Relaxed structures: Fm-3m RbI(100) on P63/mmc MoS2(0001)

5 cells of RbI(100) on 15 of MoS2(0001), with [031] along [7-5-20]; the film is strained by +0.9% and −3.0% in the plane and +0.4% along its normal. The learned potential PET-MAD placed the film on the substrate, for up to three pairs of terminations. DFT then relaxed up to 6 Å on each side of the interface, with the rest of the substrate held and the rest of the film rigid, and the same atoms of each slab alone.

The interface (25 I, 60 Mo, 25 Rb and 120 S atoms), relaxed in r2SCAN+rVV10:
230
Lattice="-3.1748 10.9977 0 -11.1117 -2.7494 0 0 0 53.76" pbc="T T F"
S -9.525 -1.832 6.971
S -11.113 0.918 6.971
S -7.938 0.918 6.971
S -4.763 0.918 6.971
S -1.589 0.918 6.971
S -12.7 3.667 6.971
S -9.525 3.667 6.971
S -6.351 3.667 6.971
S -3.176 3.667 6.971
S -11.113 6.417 6.971
S -7.938 6.417 6.971
S -4.763 6.417 6.971
S -9.525 9.166 6.971
S -6.351 9.166 6.971
S -3.176 9.166 6.971
Mo -11.114 -0.916 8.527
Mo -7.939 -0.916 8.527
Mo -4.764 -0.916 8.527
Mo -9.526 1.833 8.527
Mo -6.352 1.833 8.527
Mo -3.177 1.833 8.527
Mo -11.114 4.583 8.527
Mo -7.939 4.583 8.527
Mo -4.764 4.583 8.527
Mo -1.59 4.583 8.527
Mo -12.701 7.332 8.527
Mo -9.526 7.332 8.527
Mo -6.352 7.332 8.527
Mo -3.177 7.332 8.527
Mo -4.764 10.082 8.527
S -9.526 -1.831 10.082
S -11.114 0.918 10.082
S -7.939 0.918 10.082
S -4.764 0.918 10.082
S -1.589 0.918 10.082
S -12.701 3.668 10.082
S -9.526 3.668 10.082
S -6.352 3.668 10.082
S -3.177 3.668 10.082
S -11.114 6.417 10.082
S -7.939 6.417 10.082
S -4.764 6.417 10.082
S -9.526 9.167 10.082
S -6.352 9.167 10.082
S -3.177 9.167 10.082
S -11.112 -0.916 13.132
S -7.937 -0.916 13.132
S -4.762 -0.916 13.132
S -9.524 1.833 13.132
S -6.349 1.833 13.132
S -3.175 1.833 13.132
S -11.112 4.582 13.132
S -7.937 4.582 13.132
S -4.762 4.582 13.132
S -1.587 4.582 13.132
S -12.699 7.332 13.132
S -9.524 7.332 13.132
S -6.349 7.332 13.132
S -3.175 7.332 13.132
S -4.762 10.081 13.132
Mo -9.524 -1.833 14.688
Mo -11.112 0.916 14.688
Mo -7.937 0.916 14.688
Mo -4.762 0.917 14.688
Mo -1.587 0.916 14.688
Mo -12.699 3.666 14.688
Mo -9.524 3.666 14.688
Mo -6.349 3.666 14.688
Mo -3.175 3.666 14.688
Mo -11.112 6.415 14.688
Mo -7.937 6.415 14.688
Mo -4.762 6.415 14.688
Mo -9.524 9.165 14.688
Mo -6.349 9.165 14.688
Mo -3.175 9.165 14.688
S -11.112 -0.916 16.244
S -7.937 -0.916 16.244
S -4.762 -0.916 16.244
S -9.524 1.833 16.244
S -6.349 1.833 16.244
S -3.175 1.833 16.244
S -11.112 4.582 16.244
S -7.937 4.582 16.244
S -4.762 4.582 16.244
S -1.587 4.582 16.244
S -12.699 7.332 16.244
S -9.524 7.332 16.244
S -6.349 7.332 16.244
S -3.175 7.332 16.244
S -4.762 10.081 16.244
S -9.524 -1.833 19.333
S -11.112 0.916 19.333
S -7.937 0.916 19.333
S -4.762 0.917 19.333
S -1.587 0.916 19.333
S -12.699 3.666 19.333
S -9.524 3.666 19.333
S -6.349 3.666 19.333
S -3.175 3.666 19.333
S -11.112 6.415 19.333
S -7.937 6.415 19.333
S -4.762 6.415 19.333
S -9.524 9.165 19.333
S -6.349 9.165 19.333
S -3.175 9.165 19.333
Mo -11.112 -0.916 20.889
Mo -7.937 -0.916 20.889
Mo -4.762 -0.916 20.889
Mo -9.524 1.833 20.889
Mo -6.349 1.833 20.889
Mo -3.175 1.833 20.889
Mo -11.112 4.582 20.889
Mo -7.937 4.582 20.889
Mo -4.762 4.582 20.889
Mo -1.587 4.582 20.889
Mo -12.699 7.332 20.889
Mo -9.524 7.332 20.889
Mo -6.349 7.332 20.889
Mo -3.175 7.332 20.889
Mo -4.762 10.081 20.889
S -9.524 -1.833 22.445
S -11.112 0.916 22.445
S -7.937 0.916 22.445
S -4.762 0.917 22.445
S -1.587 0.916 22.445
S -12.699 3.666 22.445
S -9.524 3.666 22.445
S -6.349 3.666 22.445
S -3.175 3.666 22.445
S -11.112 6.415 22.445
S -7.937 6.415 22.445
S -4.762 6.415 22.445
S -9.524 9.165 22.445
S -6.349 9.165 22.445
S -3.175 9.165 22.445
S -11.104 -0.915 25.535
S -7.931 -0.915 25.531
S -4.754 -0.912 25.531
S -9.517 1.826 25.524
S -6.338 1.832 25.533
S -3.167 1.829 25.529
S -11.104 4.587 25.517
S -7.925 4.578 25.511
S -4.756 4.579 25.52
S -1.573 4.578 25.523
S -12.69 7.34 25.525
S -9.519 7.337 25.514
S -6.339 7.341 25.518
S -3.166 7.333 25.507
S -4.758 10.087 25.527
Mo -9.517 -1.832 27.088
Mo -11.101 0.918 27.091
Mo -7.929 0.919 27.083
Mo -4.752 0.916 27.092
Mo -1.579 0.918 27.088
Mo -12.695 3.667 27.068
Mo -9.514 3.666 27.065
Mo -6.343 3.67 27.083
Mo -3.166 3.668 27.073
Mo -11.101 6.42 27.076
Mo -7.931 6.414 27.06
Mo -4.75 6.416 27.067
Mo -9.515 9.163 27.081
Mo -6.342 9.169 27.085
Mo -3.167 9.163 27.07
S -11.105 -0.917 28.646
S -7.926 -0.915 28.643
S -4.759 -0.922 28.644
S -9.511 1.844 28.635
S -6.341 1.839 28.645
S -3.165 1.843 28.639
S -11.104 4.583 28.624
S -7.938 4.589 28.62
S -4.752 4.589 28.633
S -1.583 4.59 28.637
S -12.693 7.325 28.637
S -9.507 7.325 28.623
S -6.342 7.325 28.625
S -3.167 7.331 28.611
S -4.748 10.076 28.641
Rb -10.895 -2.696 32.029
Rb -3.247 3.902 32.036
I -3.427 0.32 32.103
Rb -7.079 0.603 32.053
I -10.728 0.878 32.12
I -6.875 4.171 32.141
Rb -10.54 4.452 32.143
Rb -6.764 7.755 32.14
I -10.434 8.038 32.134
I -3.093 7.483 32.209
I -7.071 0.598 35.728
I -3.254 3.897 35.725
I -14.064 8.296 35.722
Rb -3.421 0.326 35.752
Rb -10.721 0.868 35.758
Rb -6.9 4.168 35.77
I -10.554 4.446 35.767
Rb -3.103 7.471 35.796
I -6.764 7.747 35.766
Rb -10.419 8.024 35.768
I -3.422 0.321 39.413
Rb -7.073 0.596 39.413
I -10.724 0.87 39.413
Rb -3.263 3.895 39.413
I -6.914 4.17 39.413
Rb -10.565 4.445 39.413
I -3.104 7.469 39.413
Rb -6.755 7.744 39.413
I -10.406 8.019 39.413
Rb -14.057 8.294 39.413
Rb -3.411 0.329 43.087
I -7.077 0.597 43.079
Rb -10.713 0.879 43.087
I -3.267 3.896 43.079
Rb -6.903 4.178 43.087
I -10.569 4.446 43.079
Rb -3.093 7.477 43.087
I -6.76 7.746 43.079
Rb -10.395 8.027 43.087
I -14.062 8.296 43.079
Rb -7.072 0.597 46.735
Rb -3.262 3.896 46.735
Rb -10.564 4.446 46.735
Rb -6.754 7.745 46.735
Rb -14.056 8.295 46.735
I -3.421 0.321 46.757
I -10.723 0.871 46.757
I -6.914 4.171 46.757
I -3.104 7.47 46.757
I -10.406 8.02 46.757

The strained slab of Fm-3m RbI(100) alone (25 I and 25 Rb atoms), relaxed in r2SCAN+rVV10:
50
Lattice="-3.1748 10.9977 0 -11.1117 -2.7494 0 0 0 28" pbc="T T F"
I -3.438 0.304 6.662
Rb -7.085 0.575 6.708
I -10.726 0.851 6.667
Rb -3.267 3.878 6.699
I -6.919 4.151 6.651
Rb -10.569 4.425 6.702
I -3.108 7.454 6.661
Rb -6.761 7.725 6.706
I -10.42 8.004 6.659
Rb -14.075 8.278 6.704
Rb -3.423 0.309 10.335
Rb -10.723 0.856 10.34
I -3.264 3.882 10.344
Rb -6.91 4.155 10.328
I -10.557 4.436 10.349
Rb -3.1 7.459 10.333
I -6.743 7.733 10.349
Rb -10.406 8.012 10.331
I -14.057 8.282 10.346
I -7.07 0.587 10.352
I -3.423 0.317 14.005
Rb -7.074 0.592 14.005
I -10.725 0.867 14.005
Rb -3.265 3.892 14.005
I -6.916 4.167 14.005
Rb -10.567 4.441 14.005
I -3.106 7.466 14.005
Rb -6.757 7.741 14.005
I -10.408 8.016 14.005
Rb -14.059 8.291 14.005
Rb -3.412 0.326 17.678
I -7.079 0.594 17.671
Rb -10.714 0.875 17.678
I -3.269 3.893 17.671
Rb -6.905 4.175 17.678
I -10.571 4.443 17.671
Rb -3.095 7.474 17.678
I -6.761 7.742 17.671
Rb -10.397 8.024 17.678
I -14.063 8.292 17.671
I -3.423 0.318 21.349
Rb -7.073 0.594 21.327
I -10.725 0.868 21.349
Rb -3.264 3.893 21.327
I -6.916 4.167 21.349
Rb -10.566 4.443 21.327
I -3.106 7.467 21.349
Rb -6.756 7.742 21.327
I -10.408 8.017 21.349
Rb -14.058 8.292 21.327
